Relaxed structures from a DFT study of Ta(cyclo[CCHCHCHCH])(CO)4 adsorbed on Si-terminated TaSi2(10-12)

They can include metastable forms and reference structures, such as a clean host or a free molecule. Learned potentials proposed many of the starting structures, and made any amorphous part.

A slab (C9H4O4Si80Ta37), relaxed in rev-vdW-DF2 with the first 60 atoms held:
134
Lattice="14.3049 0 0 -1.4219 14.2341 0 0 0 25" pbc="T T F"
Si 10.787 1.638 6
Si 6.519 2.264 6.038
Si -0.297 5.197 6
Si 9.74 5.822 6.038
Si 2.923 8.755 6
Si 12.961 9.381 6.038
Si 6.144 12.314 6
Si 1.877 12.939 6.038
Si 13.721 0.529 6.488
Si 2.636 4.087 6.488
Si 5.857 7.646 6.488
Si 9.078 11.204 6.488
Ta 8.317 0.564 6.88
Si 4.068 1.101 6.86
Ta 11.538 4.123 6.88
Si 7.289 4.66 6.86
Ta 0.454 7.681 6.88
Si 10.509 8.218 6.86
Ta 3.675 11.24 6.88
Si -0.575 11.777 6.86
Ta 0.257 3.004 7.31
Ta 3.478 6.563 7.31
Ta 6.698 10.121 7.31
Ta 9.919 13.68 7.31
Ta 1.67 0.107 7.74
Ta 4.891 3.665 7.74
Ta 8.112 7.224 7.74
Ta 11.332 10.782 7.74
Si 9.069 3.049 7.759
Si 12.289 6.607 7.759
Si 1.205 10.166 7.759
Si 4.426 13.724 7.759
Si 12.182 1.921 8.132
Si 1.098 5.48 8.132
Si 4.319 9.038 8.132
Si 7.539 12.597 8.132
Si 6.761 2.045 8.581
Si 2.493 2.671 8.62
Si 9.981 5.604 8.581
Si 5.714 6.229 8.62
Si 13.202 9.162 8.581
Si 8.935 9.788 8.62
Si 2.118 12.721 8.581
Si 12.156 13.346 8.62
Si 9.695 0.936 9.069
Si 12.915 4.494 9.069
Si 1.831 8.053 9.069
Si 5.052 11.611 9.069
Si 0.042 1.508 9.442
Si 3.263 5.067 9.442
Si 6.483 8.625 9.442
Si 9.704 12.184 9.442
Ta 4.291 0.971 9.461
Ta 7.512 4.53 9.461
Ta 10.733 8.088 9.461
Ta -0.351 11.647 9.461
Ta 10.536 3.411 9.891
Ta -0.548 6.97 9.891
Ta 2.672 10.528 9.891
Ta 5.893 14.087 9.891
Ta 11.946 0.521 10.295
Si 5.047 3.455 10.322
Ta 0.87 4.077 10.306
Si 8.263 7.008 10.319
Ta 4.088 7.645 10.302
Si 11.482 10.559 10.309
Ta 7.311 11.184 10.297
Si 0.381 14.127 10.297
Si 8.182 2.325 10.689
Si 11.402 5.891 10.698
Si 0.307 9.439 10.701
Si 3.55 13.004 10.667
Si 12.779 3.081 11.174
Si 5.941 6.008 11.228
Si 1.685 6.658 11.184
Si 4.938 10.227 11.176
Si 8.141 13.759 11.167
Si 2.677 2.425 11.3
Si 9.138 9.57 11.265
Si 12.353 13.135 11.252
Si 5.639 1.365 11.707
Si 8.879 4.923 11.705
Si 12.095 8.48 11.713
Si 1.017 12.009 11.661
Ta 0.276 1.396 12.032
Ta 3.476 4.971 12.016
Ta 6.71 8.518 12.049
Ta 9.95 12.086 12.024
Si 5.775 12.578 12.147
Si 10.411 1.925 12.209
Si 13.621 5.496 12.219
Si 2.522 9.057 12.228
Ta 3.34 0.156 12.404
Ta 6.56 3.787 12.386
Ta 9.767 7.346 12.391
Ta 12.973 10.916 12.378
Ta 7.91 0.927 12.83
Ta 11.137 4.479 12.836
Ta 3.306 11.614 12.831
Si 12.199 0.263 12.942
Si 4.37 7.252 12.9
Ta 0.053 8.058 12.866
Si 7.588 10.942 12.942
Si 1.101 3.816 12.955
Si 4.2 2.808 13.236
Si 7.368 6.215 13.249
Si 10.595 9.785 13.242
Si -0.432 13.325 13.259
Si 12.746 2.634 13.582
Si 8.878 3.323 13.608
Si 1.641 6.193 13.589
Si 12.092 6.884 13.626
Si 4.683 9.496 13.576
Si 8.145 13.346 13.569
Si 4.298 14.005 13.64
Si 0.931 10.552 13.657
C 3.759 0.81 14.381
O 3.966 2.057 14.821
C 4.08 11.196 14.991
Ta 2.329 12.949 15.148
H 3.1 9.182 15.467
C 4.032 9.763 15.47
H 5.641 12.709 15.522
C 5.191 11.732 15.71
C 0.608 13.944 15.866
O 1.185 0.332 16.353
C 5.021 9.605 16.498
C 5.713 10.799 16.634
C 3.421 13.996 16.562
C 1.833 11.653 16.78
H 5.2 8.685 17.054
O 5.408 0.402 17.341
H 6.546 10.984 17.311
O 1.623 10.98 17.688

A slab (C9H4O4Si80Ta37), relaxed in rev-vdW-DF2 with the first 60 atoms held:
134
Lattice="14.3049 0 0 -1.4219 14.2341 0 0 0 25" pbc="T T F"
Si 10.787 1.638 6
Si 6.519 2.264 6.038
Si -0.297 5.197 6
Si 9.74 5.822 6.038
Si 2.923 8.755 6
Si 12.961 9.381 6.038
Si 6.144 12.314 6
Si 1.877 12.939 6.038
Si 13.721 0.529 6.488
Si 2.636 4.087 6.488
Si 5.857 7.646 6.488
Si 9.078 11.204 6.488
Ta 8.317 0.564 6.88
Si 4.068 1.101 6.86
Ta 11.538 4.123 6.88
Si 7.289 4.66 6.86
Ta 0.454 7.681 6.88
Si 10.509 8.218 6.86
Ta 3.675 11.24 6.88
Si -0.575 11.777 6.86
Ta 0.257 3.004 7.31
Ta 3.478 6.563 7.31
Ta 6.698 10.121 7.31
Ta 9.919 13.68 7.31
Ta 1.67 0.107 7.74
Ta 4.891 3.665 7.74
Ta 8.112 7.224 7.74
Ta 11.332 10.782 7.74
Si 9.069 3.049 7.759
Si 12.289 6.607 7.759
Si 1.205 10.166 7.759
Si 4.426 13.724 7.759
Si 12.182 1.921 8.132
Si 1.098 5.48 8.132
Si 4.319 9.038 8.132
Si 7.539 12.597 8.132
Si 6.761 2.045 8.581
Si 2.493 2.671 8.62
Si 9.981 5.604 8.581
Si 5.714 6.229 8.62
Si 13.202 9.162 8.581
Si 8.935 9.788 8.62
Si 2.118 12.721 8.581
Si 12.156 13.346 8.62
Si 9.695 0.936 9.069
Si 12.915 4.494 9.069
Si 1.831 8.053 9.069
Si 5.052 11.611 9.069
Si 0.042 1.508 9.442
Si 3.263 5.067 9.442
Si 6.483 8.625 9.442
Si 9.704 12.184 9.442
Ta 4.291 0.971 9.461
Ta 7.512 4.53 9.461
Ta 10.733 8.088 9.461
Ta -0.351 11.647 9.461
Ta 10.536 3.411 9.891
Ta -0.548 6.97 9.891
Ta 2.672 10.528 9.891
Ta 5.893 14.087 9.891
Ta 11.947 0.507 10.293
Si 5.045 3.44 10.332
Ta 0.85 4.077 10.284
Si 8.26 7.002 10.311
Ta 4.088 7.635 10.306
Si 11.492 10.553 10.311
Ta 7.313 11.196 10.302
Si 0.392 14.115 10.301
Si 8.187 2.303 10.737
Si 11.406 5.895 10.684
Si 0.318 9.452 10.699
Si 3.541 12.996 10.715
Si 8.155 13.762 11.128
Si 2.68 2.46 11.18
Si 12.779 3.071 11.159
Si 1.697 6.635 11.168
Si 9.152 9.567 11.241
Si 4.913 10.199 11.189
Si 5.922 5.989 11.251
Si 12.369 13.136 11.258
Si 5.707 1.322 11.611
Si 8.865 4.944 11.715
Si 12.09 8.475 11.714
Si 1.015 12.041 11.722
Ta 0.285 1.409 12.02
Ta 3.496 4.934 12.034
Ta 6.718 8.504 12.021
Ta 9.959 12.072 12.001
Si 13.635 5.481 12.204
Si 2.539 9.041 12.216
Si 10.401 1.933 12.258
Si 5.717 12.636 12.271
Ta 3.302 0.265 12.359
Ta 6.522 3.757 12.441
Ta 9.756 7.345 12.389
Ta 12.988 10.907 12.384
Ta 11.163 4.498 12.788
Ta 0.052 8.037 12.833
Si 12.197 0.276 12.924
Si 1.118 3.818 12.927
Si 7.536 10.86 12.906
Ta 3.277 11.599 12.859
Ta 7.972 0.922 13.016
Si 4.367 7.33 12.956
Si 10.6 9.781 13.238
Si -0.48 13.347 13.236
Si 4.079 2.661 13.286
Si 7.327 6.223 13.26
Si 8.117 13.093 13.498
Si 12.812 2.685 13.562
Si 1.655 6.188 13.571
Si 12.099 6.869 13.613
Si 4.835 9.702 13.586
Si 1.005 10.439 13.628
Si 8.863 3.386 13.666
Si 4.032 14.107 13.719
O 5.601 2.659 14.262
C 6.284 1.422 14.486
C 8.767 0.077 15.046
O 8.182 13.263 15.2
C 8.778 3.632 15.532
H 6.695 4.421 15.851
Ta 7.816 1.556 16.085
H 10.687 2.657 16.232
C 7.581 3.949 16.268
C 9.685 3.011 16.466
C 5.962 0.968 16.844
C 8.377 0.016 17.348
O 4.914 0.732 17.276
C 7.748 3.513 17.609
C 9.043 2.94 17.73
O 7.298 13.349 17.983
H 7.02 3.614 18.41
H 9.469 2.521 18.64

A slab (C9H4O4Si80Ta37), relaxed in rev-vdW-DF2 with the first 60 atoms held:
134
Lattice="14.3049 0 0 -1.4219 14.2341 0 0 0 25" pbc="T T F"
Si 10.787 1.638 6
Si 6.519 2.264 6.038
Si -0.297 5.197 6
Si 9.74 5.822 6.038
Si 2.923 8.755 6
Si 12.961 9.381 6.038
Si 6.144 12.314 6
Si 1.877 12.939 6.038
Si 13.721 0.529 6.488
Si 2.636 4.087 6.488
Si 5.857 7.646 6.488
Si 9.078 11.204 6.488
Ta 8.317 0.564 6.88
Si 4.068 1.101 6.86
Ta 11.538 4.123 6.88
Si 7.289 4.66 6.86
Ta 0.454 7.681 6.88
Si 10.509 8.218 6.86
Ta 3.675 11.24 6.88
Si -0.575 11.777 6.86
Ta 0.257 3.004 7.31
Ta 3.478 6.563 7.31
Ta 6.698 10.121 7.31
Ta 9.919 13.68 7.31
Ta 1.67 0.107 7.74
Ta 4.891 3.665 7.74
Ta 8.112 7.224 7.74
Ta 11.332 10.782 7.74
Si 9.069 3.049 7.759
Si 12.289 6.607 7.759
Si 1.205 10.166 7.759
Si 4.426 13.724 7.759
Si 12.182 1.921 8.132
Si 1.098 5.48 8.132
Si 4.319 9.038 8.132
Si 7.539 12.597 8.132
Si 6.761 2.045 8.581
Si 2.493 2.671 8.62
Si 9.981 5.604 8.581
Si 5.714 6.229 8.62
Si 13.202 9.162 8.581
Si 8.935 9.788 8.62
Si 2.118 12.721 8.581
Si 12.156 13.346 8.62
Si 9.695 0.936 9.069
Si 12.915 4.494 9.069
Si 1.831 8.053 9.069
Si 5.052 11.611 9.069
Si 0.042 1.508 9.442
Si 3.263 5.067 9.442
Si 6.483 8.625 9.442
Si 9.704 12.184 9.442
Ta 4.291 0.971 9.461
Ta 7.512 4.53 9.461
Ta 10.733 8.088 9.461
Ta -0.351 11.647 9.461
Ta 10.536 3.411 9.891
Ta -0.548 6.97 9.891
Ta 2.672 10.528 9.891
Ta 5.893 14.087 9.891
Ta 11.95 0.522 10.298
Si 5.041 3.442 10.31
Ta 0.86 4.078 10.295
Si 8.255 7.009 10.31
Ta 4.088 7.647 10.337
Si 11.485 10.568 10.321
Ta 7.308 11.169 10.315
Si 0.411 14.12 10.321
Si 8.173 2.328 10.688
Si 11.404 5.872 10.68
Si 0.318 9.428 10.68
Si 3.517 13.011 10.675
Si 12.768 3.094 11.165
Si 5.933 6.008 11.218
Si 1.692 6.642 11.179
Si 4.931 10.221 11.218
Si 12.381 13.133 11.19
Si 8.139 13.775 11.213
Si 2.688 2.453 11.259
Si 9.18 9.563 11.257
Si 5.638 1.36 11.72
Si 8.858 4.901 11.701
Si 12.122 8.449 11.658
Si 0.981 12.011 11.719
Ta 0.245 1.432 12.029
Ta 3.497 4.962 12.034
Ta 6.729 8.527 12.03
Si 2.459 9.008 12.129
Ta 9.994 12.105 12.068
Si 10.37 1.978 12.161
Si 13.619 5.492 12.209
Si 5.69 12.639 12.208
Ta 9.796 7.287 12.347
Ta 3.33 0.23 12.401
Ta 6.537 3.786 12.375
Ta 12.934 10.9 12.446
Ta 7.918 0.942 12.829
Ta 11.118 4.498 12.839
Ta 0.044 8.041 12.836
Ta 3.22 11.6 12.775
Si 12.119 0.401 12.926
Si 1.111 3.832 12.934
Si 7.577 11.229 12.884
Si 4.465 7.256 13.003
Si -0.451 13.464 13.131
Si 4.139 2.672 13.239
Si 7.339 6.21 13.235
Si 10.617 9.64 13.368
Si 12.797 2.741 13.591
Si 8.858 3.327 13.635
Si 1.65 6.187 13.579
Si 12.077 6.905 13.623
Si 4.607 9.508 13.586
Si 1.031 10.396 13.614
Si 4.232 13.991 13.649
C 11.2 11.619 13.846
Si 8.384 13.625 13.759
C 7.107 9.959 14.228
O 12.406 11.896 14.312
H 8.703 8.46 14.72
C 5.814 10.178 15.001
Ta 9.229 11.301 14.982
C 7.893 9.092 15.078
H 5.477 11.211 15.153
C 10.303 12.786 15.957
C 7.118 8.728 16.244
C 5.916 9.362 16.216
C 7.789 12.026 16.344
C 10.183 10.057 16.366
O 10.899 13.613 16.499
H 7.473 8.041 17.012
H 5.136 9.315 16.975
O 10.724 9.355 17.107
O 7.055 12.488 17.107

A slab (C9H4O4Si80Ta37), relaxed in rev-vdW-DF2 with the first 60 atoms held:
134
Lattice="14.3049 0 0 -1.4219 14.2341 0 0 0 25" pbc="T T F"
Si 10.787 1.638 6
Si 6.519 2.264 6.038
Si -0.297 5.197 6
Si 9.74 5.822 6.038
Si 2.923 8.755 6
Si 12.961 9.381 6.038
Si 6.144 12.314 6
Si 1.877 12.939 6.038
Si 13.721 0.529 6.488
Si 2.636 4.087 6.488
Si 5.857 7.646 6.488
Si 9.078 11.204 6.488
Ta 8.317 0.564 6.88
Si 4.068 1.101 6.86
Ta 11.538 4.123 6.88
Si 7.289 4.66 6.86
Ta 0.454 7.681 6.88
Si 10.509 8.218 6.86
Ta 3.675 11.24 6.88
Si -0.575 11.777 6.86
Ta 0.257 3.004 7.31
Ta 3.478 6.563 7.31
Ta 6.698 10.121 7.31
Ta 9.919 13.68 7.31
Ta 1.67 0.107 7.74
Ta 4.891 3.665 7.74
Ta 8.112 7.224 7.74
Ta 11.332 10.782 7.74
Si 9.069 3.049 7.759
Si 12.289 6.607 7.759
Si 1.205 10.166 7.759
Si 4.426 13.724 7.759
Si 12.182 1.921 8.132
Si 1.098 5.48 8.132
Si 4.319 9.038 8.132
Si 7.539 12.597 8.132
Si 6.761 2.045 8.581
Si 2.493 2.671 8.62
Si 9.981 5.604 8.581
Si 5.714 6.229 8.62
Si 13.202 9.162 8.581
Si 8.935 9.788 8.62
Si 2.118 12.721 8.581
Si 12.156 13.346 8.62
Si 9.695 0.936 9.069
Si 12.915 4.494 9.069
Si 1.831 8.053 9.069
Si 5.052 11.611 9.069
Si 0.042 1.508 9.442
Si 3.263 5.067 9.442
Si 6.483 8.625 9.442
Si 9.704 12.184 9.442
Ta 4.291 0.971 9.461
Ta 7.512 4.53 9.461
Ta 10.733 8.088 9.461
Ta -0.351 11.647 9.461
Ta 10.536 3.411 9.891
Ta -0.548 6.97 9.891
Ta 2.672 10.528 9.891
Ta 5.893 14.087 9.891
Ta 11.953 0.508 10.297
Si 5.023 3.452 10.297
Ta 0.862 4.079 10.295
Si 8.268 7.013 10.322
Ta 4.091 7.635 10.306
Si 11.484 10.566 10.319
Ta 7.309 11.204 10.302
Si 0.397 14.118 10.309
Si 8.193 2.328 10.667
Si 11.403 5.883 10.689
Si 0.318 9.449 10.698
Si 3.528 12.998 10.701
Si 12.783 3.084 11.167
Si 1.695 6.639 11.174
Si 9.162 9.566 11.228
Si 4.906 10.217 11.184
Si 8.159 13.787 11.176
Si 2.691 2.459 11.252
Si 5.898 5.984 11.3
Si 12.359 13.128 11.265
Si 5.661 1.333 11.661
Si 8.86 4.924 11.707
Si 12.099 8.481 11.705
Si 1.01 12.039 11.713
Ta 0.287 1.41 12.024
Ta 3.497 4.955 12.032
Ta 6.697 8.529 12.015
Ta 9.931 12.077 12.048
Si 10.417 1.903 12.148
Si 13.631 5.484 12.209
Si 2.537 9.055 12.219
Si 5.742 12.616 12.228
Ta 3.311 0.241 12.378
Ta 6.56 3.716 12.403
Ta 9.781 7.346 12.386
Ta 12.988 10.905 12.391
Ta 7.949 0.939 12.833
Ta 11.131 4.485 12.831
Ta 0.053 8.037 12.836
Si 12.23 0.267 12.942
Si 1.115 3.822 12.941
Si 7.592 10.81 12.901
Ta 3.274 11.617 12.866
Si 4.322 7.374 12.955
Si 7.42 6.367 13.236
Si 10.588 9.774 13.249
Si -0.489 13.343 13.242
Si 4.212 2.649 13.259
Si 12.788 2.672 13.568
Si 8.939 3.33 13.64
Si 1.663 6.193 13.582
Si 12.099 6.882 13.608
Si 4.862 9.751 13.589
Si 1.008 10.443 13.626
Si 7.903 13.052 13.575
Si 4.151 14.11 13.657
C 6.976 4.371 14.381
O 7.184 5.618 14.821
C 8.722 0.533 15
Ta 6.965 2.276 15.148
H 10.28 2.048 15.529
H 6.332 12.748 15.474
C 7.262 13.331 15.468
C 9.838 1.068 15.711
C 5.243 3.271 15.865
O 4.398 3.893 16.352
C 8.265 13.168 16.484
C 10.375 0.13 16.621
C 8.053 3.325 16.564
C 6.465 0.979 16.778
H 8.459 12.243 17.026
H 11.216 0.313 17.288
O 8.614 3.967 17.343
O 6.251 0.305 17.684

A slab (C9H4O4Si80Ta37), relaxed in rev-vdW-DF2 with the first 60 atoms held:
134
Lattice="14.3049 0 0 -1.4219 14.2341 0 0 0 25" pbc="T T F"
Si 10.787 1.638 6
Si 6.519 2.264 6.038
Si -0.297 5.197 6
Si 9.74 5.822 6.038
Si 2.923 8.755 6
Si 12.961 9.381 6.038
Si 6.144 12.314 6
Si 1.877 12.939 6.038
Si 13.721 0.529 6.488
Si 2.636 4.087 6.488
Si 5.857 7.646 6.488
Si 9.078 11.204 6.488
Ta 8.317 0.564 6.88
Si 4.068 1.101 6.86
Ta 11.538 4.123 6.88
Si 7.289 4.66 6.86
Ta 0.454 7.681 6.88
Si 10.509 8.218 6.86
Ta 3.675 11.24 6.88
Si -0.575 11.777 6.86
Ta 0.257 3.004 7.31
Ta 3.478 6.563 7.31
Ta 6.698 10.121 7.31
Ta 9.919 13.68 7.31
Ta 1.67 0.107 7.74
Ta 4.891 3.665 7.74
Ta 8.112 7.224 7.74
Ta 11.332 10.782 7.74
Si 9.069 3.049 7.759
Si 12.289 6.607 7.759
Si 1.205 10.166 7.759
Si 4.426 13.724 7.759
Si 12.182 1.921 8.132
Si 1.098 5.48 8.132
Si 4.319 9.038 8.132
Si 7.539 12.597 8.132
Si 6.761 2.045 8.581
Si 2.493 2.671 8.62
Si 9.981 5.604 8.581
Si 5.714 6.229 8.62
Si 13.202 9.162 8.581
Si 8.935 9.788 8.62
Si 2.118 12.721 8.581
Si 12.156 13.346 8.62
Si 9.695 0.936 9.069
Si 12.915 4.494 9.069
Si 1.831 8.053 9.069
Si 5.052 11.611 9.069
Si 0.042 1.508 9.442
Si 3.263 5.067 9.442
Si 6.483 8.625 9.442
Si 9.704 12.184 9.442
Ta 4.291 0.971 9.461
Ta 7.512 4.53 9.461
Ta 10.733 8.088 9.461
Ta -0.351 11.647 9.461
Ta 10.536 3.411 9.891
Ta -0.548 6.97 9.891
Ta 2.672 10.528 9.891
Ta 5.893 14.087 9.891
Ta 11.953 0.516 10.298
Si 5.051 3.445 10.304
Ta 0.869 4.076 10.29
Si 8.242 6.995 10.286
Ta 4.086 7.625 10.287
Ta 7.315 11.187 10.345
Si 0.416 14.126 10.312
Si 11.491 10.575 10.35
Si 8.175 2.321 10.689
Si 11.415 5.866 10.686
Si 0.332 9.425 10.695
Si 3.542 12.993 10.699
Si 1.686 6.627 11.148
Si 2.711 2.471 11.245
Si 12.765 3.077 11.159
Si 9.193 9.559 11.175
Si 4.924 10.195 11.176
Si 12.416 13.169 11.225
Si 8.14 13.741 11.176
Si 5.904 6.007 11.254
Si 5.657 1.364 11.705
Si 8.839 4.886 11.704
Si 12.106 8.46 11.711
Si 1.005 12.017 11.709
Ta 0.291 1.462 11.999
Ta 3.497 4.958 12.018
Ta 6.715 8.501 12.028
Ta 9.987 12.108 12.046
Si 10.362 1.937 12.197
Si 2.547 9.026 12.152
Si 5.757 12.604 12.19
Si 13.608 5.534 12.279
Ta 9.72 7.276 12.332
Ta 3.348 0.243 12.351
Ta 6.526 3.779 12.384
Ta 12.938 10.922 12.567
Ta 7.908 0.897 12.818
Ta 11.106 4.447 12.805
Ta 3.272 11.572 12.849
Si 12.144 0.387 12.926
Si 1.097 3.896 12.933
Si 4.344 7.429 12.916
Ta 0.076 8.103 12.858
Si 7.692 10.896 13.053
Si 4.155 2.655 13.234
Si 7.345 6.191 13.234
Si -0.382 13.568 13.209
Si 1.843 6.342 13.537
Si 12.856 2.755 13.58
Si 8.855 3.306 13.624
Si 11.935 6.782 13.613
Si 9.724 9.478 13.563
Si 5.003 9.84 13.59
Si 8.061 13.283 13.609
Si 4.223 13.98 13.608
O 11.251 11.713 13.727
Si 1.043 10.446 13.827
C 11.343 10.38 14.048
C -0.452 11.598 14.464
O -0.327 12.925 14.796
C 12.422 7.501 15.28
Ta 13.136 9.821 15.46
H 0.283 6.984 15.648
H 10.446 8.354 15.931
C -0.624 7.476 15.989
C 11.504 8.203 16.137
C 11.956 11.287 16.332
C 0.239 10.778 16.67
O 11.315 12.122 16.8
C -0.775 8.143 17.227
C 12.185 8.601 17.321
O 0.97 11.39 17.32
H -0.001 8.273 17.98
H 11.742 9.11 18.173
